Relaxed structures: Pm-3m BaMoO3(110) on Pnma LaScO3(100)

2 cells of BaMoO3(110) on 1 of LaScO3(100), with [1-10] along [001]; the film is strained by +0.3% and −0.5% in the plane and +0.2% along its normal. The learned potential PET-MAD placed the film on the substrate, for up to three pairs of terminations. DFT then relaxed up to 6 Å on each side of the interface, with the rest of the substrate held and the rest of the film rigid, and the same atoms of each slab alone.

The interface (10 Ba, 14 La, 10 Mo, 72 O and 14 Sc atoms), relaxed in r2SCAN+rVV10:
120
Lattice="5.6724 0 0 0 8.0829 0 0 0 48" pbc="T T F"
O 3.719 0.116 7.121
O 3.719 3.926 7.118
O 0.506 2.023 7.752
La 2.951 6.065 7.837
Sc 5.505 0.099 8.058
La 2.805 2.026 8.149
Sc 5.503 3.946 8.057
O 5.271 6.064 8.137
O 1.635 4.442 9.154
O 1.635 7.681 9.155
O 4.559 0.4 9.772
O 4.556 3.637 9.771
La 0.1 6.063 10.598
O 2.276 2.022 10.671
Sc 2.808 0.011 10.861
Sc 2.808 4.032 10.861
O 3.377 6.063 10.992
La 5.62 2.022 11.173
O 1.157 4.469 12.058
O 1.157 7.655 12.058
O 3.993 0.427 12.59
O 3.993 3.614 12.59
La 2.774 6.062 13.517
O 0.564 2.021 13.583
Sc 0 0 13.771
Sc 0 4.041 13.771
La 2.898 2.021 14.025
O 5.108 6.062 13.959
O 1.679 4.469 14.951
O 1.679 7.655 14.951
O 4.516 0.427 15.484
O 4.516 3.614 15.484
La 0.062 6.062 16.41
O 2.272 2.021 16.476
Sc 2.836 0 16.664
Sc 2.836 4.041 16.664
La 5.61 2.021 16.918
O 3.4 6.062 16.852
O 1.157 4.469 17.844
O 1.157 7.655 17.844
O 3.993 0.427 18.377
O 3.993 3.614 18.377
La 2.774 6.062 19.303
O 0.564 2.021 19.369
Sc 0 0 19.557
Sc 0 4.041 19.557
O 5.108 6.062 19.745
La 2.898 2.021 19.811
O 1.679 4.469 20.737
O 1.679 7.655 20.737
O 4.515 0.418 21.248
O 4.515 3.623 21.248
La 0.068 6.062 22.237
O 2.28 2.021 22.266
Sc 2.848 4.049 22.431
Sc 2.848 8.075 22.431
La 5.601 2.021 22.67
O 3.404 6.062 22.677
O 1.222 4.462 23.656
O 1.221 7.662 23.656
O 4.029 0.466 24.075
O 4.031 3.573 24.073
O 0.485 2.02 25.174
La 2.812 6.065 25.159
Sc 5.654 4.064 25.276
O 5.153 6.062 25.287
Sc 5.654 8.06 25.276
La 2.864 2.021 25.503
O 1.615 4.243 26.583
O 1.616 7.881 26.582
O 4.289 0.195 26.831
O 4.288 3.846 26.831
Ba 0.03 6.061 28.112
Ba 0.03 2.021 28.195
O 2.766 2.021 28.169
Mo 2.87 4.07 28.204
O 2.96 6.062 28.174
Mo 2.87 8.054 28.204
O 4.277 0.027 29.64
O 4.278 4.015 29.64
O 1.438 4.089 29.576
O 1.438 8.036 29.575
O 0.07 2.021 31.027
Ba 2.892 2.02 31.044
Mo 0.062 4.048 31.023
O 0.042 6.062 31.026
Mo 0.062 8.077 31.023
Ba 2.895 6.062 31.052
O 4.309 0.004 32.474
O 1.48 4.047 32.463
O 4.309 4.038 32.474
O 1.48 8.078 32.462
Mo 2.878 0 33.896
Ba 0.043 2.021 33.896
O 2.881 2.021 33.894
Mo 2.878 4.042 33.896
Ba 0.043 6.062 33.896
O 2.881 6.062 33.894
O 4.294 0.005 35.324
O 1.462 4.038 35.323
O 4.294 4.046 35.324
O 1.462 8.079 35.323
Ba 2.852 2.018 36.738
Ba 2.852 6.059 36.738
Mo 0.046 -0.001 36.757
O 0.048 2.02 36.776
Mo 0.046 4.041 36.757
O 0.048 6.061 36.776
O 4.229 4.036 38.085
O 4.229 8.077 38.085
O 1.417 0 38.237
O 1.417 4.042 38.237
Mo 3.051 0.004 39.612
O 2.892 2.018 39.572
Mo 3.051 4.045 39.612
O 2.892 6.06 39.572
Ba 0.106 2.019 39.68
Ba 0.106 6.06 39.68
O 4.254 4.037 40.917
O 4.254 8.079 40.917

The strained slab of Pm-3m BaMoO3(110) alone (10 Ba, 10 Mo and 30 O atoms), relaxed in r2SCAN+rVV10:
50
Lattice="5.6724 0 0 0 8.0829 0 0 0 28" pbc="T T F"
O 4.3 0.002 7.023
O 4.3 4.043 7.023
Ba 0.087 2.024 8.156
Ba 0.087 6.065 8.156
Mo 3.02 0.003 8.282
O 2.896 2.023 8.292
Mo 3.02 4.045 8.282
O 2.896 6.064 8.292
O 1.427 0.003 9.642
O 1.427 4.044 9.642
O 4.206 0.001 9.858
O 4.206 4.042 9.858
Mo 0.08 0.002 11.111
O 0.064 2.023 11.106
Ba 2.889 2.022 11.144
Mo 0.08 4.043 11.111
O 0.064 6.064 11.106
Ba 2.889 6.064 11.144
O 1.479 0.002 12.545
O 1.479 4.043 12.545
O 4.314 0.002 12.607
O 4.314 4.043 12.607
Mo 2.862 0.002 13.996
Ba 0.026 2.023 13.996
O 2.865 2.023 13.994
Mo 2.862 4.044 13.996
Ba 0.026 6.064 13.996
O 2.865 6.064 13.994
O 4.278 0.007 15.425
O 1.446 4.04 15.424
O 4.278 4.048 15.425
O 1.446 8.081 15.424
Ba 2.836 2.02 16.838
Ba 2.836 6.061 16.838
Mo 0.029 0.001 16.857
O 0.031 2.022 16.877
Mo 0.029 4.043 16.857
O 0.031 6.063 16.877
O 4.213 4.038 18.185
O 4.213 8.079 18.185
O 1.401 0.002 18.337
O 1.401 4.043 18.337
Mo 3.035 0.006 19.712
O 2.876 2.02 19.672
Mo 3.035 4.047 19.712
O 2.876 6.062 19.672
Ba 0.089 2.021 19.78
Ba 0.089 6.062 19.78
O 4.237 4.039 21.017
O 4.237 8.081 21.017
